Relaxed structures from a DFT study of CH3C(CH)(CH3)NH2 adsorbed on Mo(110)

They can include metastable forms and reference structures, such as a clean host or a free molecule. Learned potentials proposed many of the starting structures, and made any amorphous part.

A slab (C4H9Mo64N), relaxed in rev-vdW-DF2 with the first 32 atoms held:
78
Lattice="10.9074 0 0 -3.6358 10.2836 0 0 0 25" pbc="T T F"
Mo 0 0 6
Mo 2.727 0 6
Mo 5.454 0 6
Mo 8.181 0 6
Mo -0.909 2.571 6
Mo 1.818 2.571 6
Mo 4.545 2.571 6
Mo 7.272 2.571 6
Mo -1.818 5.142 6
Mo 0.909 5.142 6
Mo 3.636 5.142 6
Mo 6.363 5.142 6
Mo -2.727 7.713 6
Mo 0 7.713 6
Mo 2.727 7.713 6
Mo 5.454 7.713 6
Mo 0.909 1.285 8.226
Mo 3.636 1.285 8.226
Mo 6.363 1.285 8.226
Mo 9.089 1.285 8.226
Mo 0 3.856 8.226
Mo 2.727 3.856 8.226
Mo 5.454 3.856 8.226
Mo 8.181 3.856 8.226
Mo -0.909 6.427 8.226
Mo 1.818 6.427 8.226
Mo 4.545 6.427 8.226
Mo 7.272 6.427 8.226
Mo -1.818 8.998 8.226
Mo 0.909 8.998 8.226
Mo 3.636 8.998 8.226
Mo 6.363 8.998 8.226
Mo 7.264 2.542 10.43
Mo 0.025 7.729 10.43
Mo 2.725 0.003 10.466
Mo 5.454 0.001 10.463
Mo 1.801 2.582 10.463
Mo 4.542 2.572 10.465
Mo 9.992 2.571 10.467
Mo -1.807 5.134 10.483
Mo 0.906 5.148 10.468
Mo 3.638 5.145 10.456
Mo 6.369 5.131 10.472
Mo -2.714 7.711 10.472
Mo 2.731 7.712 10.46
Mo 5.456 7.711 10.459
Mo 4.547 10.28 10.46
Mo 7.269 10.28 10.456
Mo 0.883 1.306 12.596
Mo 3.651 1.275 12.601
Mo 6.374 1.3 12.594
Mo 9.08 1.287 12.601
Mo 8.176 3.846 12.613
Mo 2.7 3.875 12.596
Mo 5.442 3.857 12.595
Mo -0.901 6.436 12.615
Mo 1.813 6.437 12.601
Mo 4.55 6.41 12.612
Mo -1.822 9.008 12.595
Mo 0.898 8.982 12.595
Mo 3.634 8.999 12.59
Mo 6.38 8.998 12.612
Mo 7.219 6.463 12.655
Mo 0.067 3.809 12.768
C 8.663 5.446 14.067
H 7.772 6.075 14.498
N -0.36 4.138 14.975
H 0.49 4.578 15.343
H -0.416 3.202 15.394
C -1.578 4.956 15.366
H 8.11 3.159 15.59
H -0.384 6.755 15.685
C 8.382 4.055 16.172
C -1.114 6.137 16.231
H 7.453 4.595 16.403
H -1.971 6.779 16.484
H 8.848 3.744 17.121
H -0.66 5.781 17.17

A slab (C4H9Mo64N), relaxed in rev-vdW-DF2 with the first 32 atoms held:
78
Lattice="10.9074 0 0 -3.6358 10.2836 0 0 0 25" pbc="T T F"
Mo 0 0 6
Mo 2.727 0 6
Mo 5.454 0 6
Mo 8.181 0 6
Mo -0.909 2.571 6
Mo 1.818 2.571 6
Mo 4.545 2.571 6
Mo 7.272 2.571 6
Mo -1.818 5.142 6
Mo 0.909 5.142 6
Mo 3.636 5.142 6
Mo 6.363 5.142 6
Mo -2.727 7.713 6
Mo 0 7.713 6
Mo 2.727 7.713 6
Mo 5.454 7.713 6
Mo 0.909 1.285 8.226
Mo 3.636 1.285 8.226
Mo 6.363 1.285 8.226
Mo 9.089 1.285 8.226
Mo 0 3.856 8.226
Mo 2.727 3.856 8.226
Mo 5.454 3.856 8.226
Mo 8.181 3.856 8.226
Mo -0.909 6.427 8.226
Mo 1.818 6.427 8.226
Mo 4.545 6.427 8.226
Mo 7.272 6.427 8.226
Mo -1.818 8.998 8.226
Mo 0.909 8.998 8.226
Mo 3.636 8.998 8.226
Mo 6.363 8.998 8.226
Mo 5.483 0.033 10.415
Mo 9.07 5.108 10.42
Mo 8.192 0.002 10.46
Mo -0.904 2.562 10.46
Mo 1.818 2.572 10.463
Mo 4.539 2.577 10.463
Mo 7.276 2.572 10.46
Mo 0.899 5.145 10.477
Mo 6.352 5.143 10.462
Mo 3.618 5.154 10.473
Mo -2.717 7.701 10.459
Mo -0.009 7.722 10.464
Mo 2.718 7.724 10.478
Mo 5.454 7.715 10.462
Mo -3.611 10.27 10.477
Mo -0.892 10.276 10.475
Mo 0.924 1.297 12.586
Mo 3.643 1.29 12.594
Mo 6.359 1.277 12.591
Mo 9.095 1.287 12.605
Mo 0.002 3.85 12.597
Mo 2.711 3.877 12.612
Mo 5.452 3.855 12.6
Mo 8.182 3.851 12.59
Mo -0.987 6.385 12.6
Mo 4.516 6.444 12.611
Mo 7.266 6.421 12.597
Mo 0.952 9.049 12.623
Mo 3.653 9.004 12.604
Mo 6.375 8.981 12.585
Mo 1.844 6.445 12.679
Mo -1.77 8.971 12.768
C -0.054 7.784 14.035
H 0.281 6.646 14.197
N -1.769 9.108 15.056
C -0.563 8.268 15.418
H -2.63 8.705 15.437
H -1.687 10.067 15.407
H 0.748 10.002 15.532
H -1.772 6.494 15.779
C 0.461 9.134 16.149
C -1.012 7.101 16.298
H 1.374 8.551 16.343
H -0.156 6.447 16.522
H 0.059 9.489 17.113
H -1.425 7.466 17.252

A slab (C4H9Mo64N), relaxed in rev-vdW-DF2 with the first 32 atoms held:
78
Lattice="10.9074 0 0 -3.6358 10.2836 0 0 0 25" pbc="T T F"
Mo 0 0 6
Mo 2.727 0 6
Mo 5.454 0 6
Mo 8.181 0 6
Mo -0.909 2.571 6
Mo 1.818 2.571 6
Mo 4.545 2.571 6
Mo 7.272 2.571 6
Mo -1.818 5.142 6
Mo 0.909 5.142 6
Mo 3.636 5.142 6
Mo 6.363 5.142 6
Mo -2.727 7.713 6
Mo 0 7.713 6
Mo 2.727 7.713 6
Mo 5.454 7.713 6
Mo 0.909 1.285 8.226
Mo 3.636 1.285 8.226
Mo 6.363 1.285 8.226
Mo 9.089 1.285 8.226
Mo 0 3.856 8.226
Mo 2.727 3.856 8.226
Mo 5.454 3.856 8.226
Mo 8.181 3.856 8.226
Mo -0.909 6.427 8.226
Mo 1.818 6.427 8.226
Mo 4.545 6.427 8.226
Mo 7.272 6.427 8.226
Mo -1.818 8.998 8.226
Mo 0.909 8.998 8.226
Mo 3.636 8.998 8.226
Mo 6.363 8.998 8.226
Mo 4.523 2.541 10.429
Mo 6.361 5.138 10.427
Mo -0.004 0.013 10.461
Mo 8.184 0.002 10.455
Mo 1.81 2.578 10.463
Mo 7.27 2.572 10.464
Mo 9.989 2.587 10.469
Mo 0.91 5.145 10.455
Mo 3.638 5.14 10.464
Mo 9.07 5.154 10.488
Mo -2.719 7.724 10.463
Mo 0.013 7.713 10.461
Mo 2.746 7.708 10.469
Mo 5.472 7.698 10.488
Mo -0.911 10.281 10.467
Mo 1.827 10.278 10.463
Mo 0.906 1.3 12.602
Mo 3.639 1.29 12.588
Mo 6.379 1.275 12.589
Mo 9.073 1.319 12.61
Mo 5.445 3.842 12.581
Mo -0.007 3.872 12.616
Mo 2.713 3.869 12.59
Mo 8.18 3.892 12.645
Mo -0.85 6.435 12.586
Mo 1.857 6.423 12.611
Mo 4.579 6.443 12.644
Mo -1.801 9.023 12.582
Mo 0.923 9 12.602
Mo 3.655 8.996 12.617
Mo 6.352 9.055 12.588
Mo 7.327 6.508 12.764
C 6.332 5.039 14.104
H 5.654 4.16 14.47
N 7.587 6.822 15.007
H -2.346 6.77 15.321
H 7.2 7.713 15.332
C 6.771 5.641 15.444
H 8.532 4.376 15.656
H 4.978 6.849 15.704
C 7.643 4.668 16.24
C 5.574 6.114 16.27
H 7.078 3.754 16.471
H 4.918 5.263 16.508
H 7.97 5.125 17.188
H 5.908 6.571 17.215

A slab (C4H9Mo64N), relaxed in rev-vdW-DF2 with the first 32 atoms held:
78
Lattice="10.9074 0 0 -3.6358 10.2836 0 0 0 25" pbc="T T F"
Mo 0 0 6
Mo 2.727 0 6
Mo 5.454 0 6
Mo 8.181 0 6
Mo -0.909 2.571 6
Mo 1.818 2.571 6
Mo 4.545 2.571 6
Mo 7.272 2.571 6
Mo -1.818 5.142 6
Mo 0.909 5.142 6
Mo 3.636 5.142 6
Mo 6.363 5.142 6
Mo -2.727 7.713 6
Mo 0 7.713 6
Mo 2.727 7.713 6
Mo 5.454 7.713 6
Mo 0.909 1.285 8.226
Mo 3.636 1.285 8.226
Mo 6.363 1.285 8.226
Mo 9.089 1.285 8.226
Mo 0 3.856 8.226
Mo 2.727 3.856 8.226
Mo 5.454 3.856 8.226
Mo 8.181 3.856 8.226
Mo -0.909 6.427 8.226
Mo 1.818 6.427 8.226
Mo 4.545 6.427 8.226
Mo 7.272 6.427 8.226
Mo -1.818 8.998 8.226
Mo 0.909 8.998 8.226
Mo 3.636 8.998 8.226
Mo 6.363 8.998 8.226
Mo 8.184 0 10.45
Mo -0.908 2.572 10.45
Mo 0.906 5.145 10.448
Mo -0.909 10.256 10.433
Mo 0.004 0.002 10.466
Mo 5.443 0.004 10.471
Mo 1.824 2.555 10.475
Mo 4.536 2.576 10.477
Mo 7.257 2.583 10.478
Mo -1.814 5.142 10.46
Mo 3.656 5.13 10.474
Mo 6.369 5.142 10.459
Mo 0.001 7.712 10.455
Mo 2.728 7.713 10.457
Mo 5.454 7.713 10.462
Mo 8.177 7.704 10.467
Mo 6.429 1.228 12.578
Mo 0.898 1.286 12.587
Mo 9.086 1.287 12.612
Mo 0.005 3.858 12.617
Mo 2.656 3.931 12.625
Mo 8.22 3.859 12.572
Mo -0.901 6.433 12.597
Mo 1.811 6.447 12.604
Mo 4.565 6.433 12.595
Mo 7.277 6.429 12.593
Mo -1.793 9.014 12.596
Mo 0.907 9.01 12.611
Mo 3.642 8.994 12.608
Mo 6.362 9.003 12.601
Mo 3.662 1.274 12.672
Mo 5.432 3.884 12.775
C 3.903 2.858 14.129
H 2.821 3.164 14.436
N 6.002 3.671 14.961
H 6.84 3.123 15.188
H 5.617 1.025 15.374
C 4.726 3.013 15.428
H 6.121 4.61 15.356
H 3.809 4.914 15.956
C 5.063 1.673 16.077
H 4.138 1.142 16.344
C 4.027 3.94 16.423
H 3.072 3.498 16.742
H 5.669 1.817 16.986
H 4.651 4.095 17.317
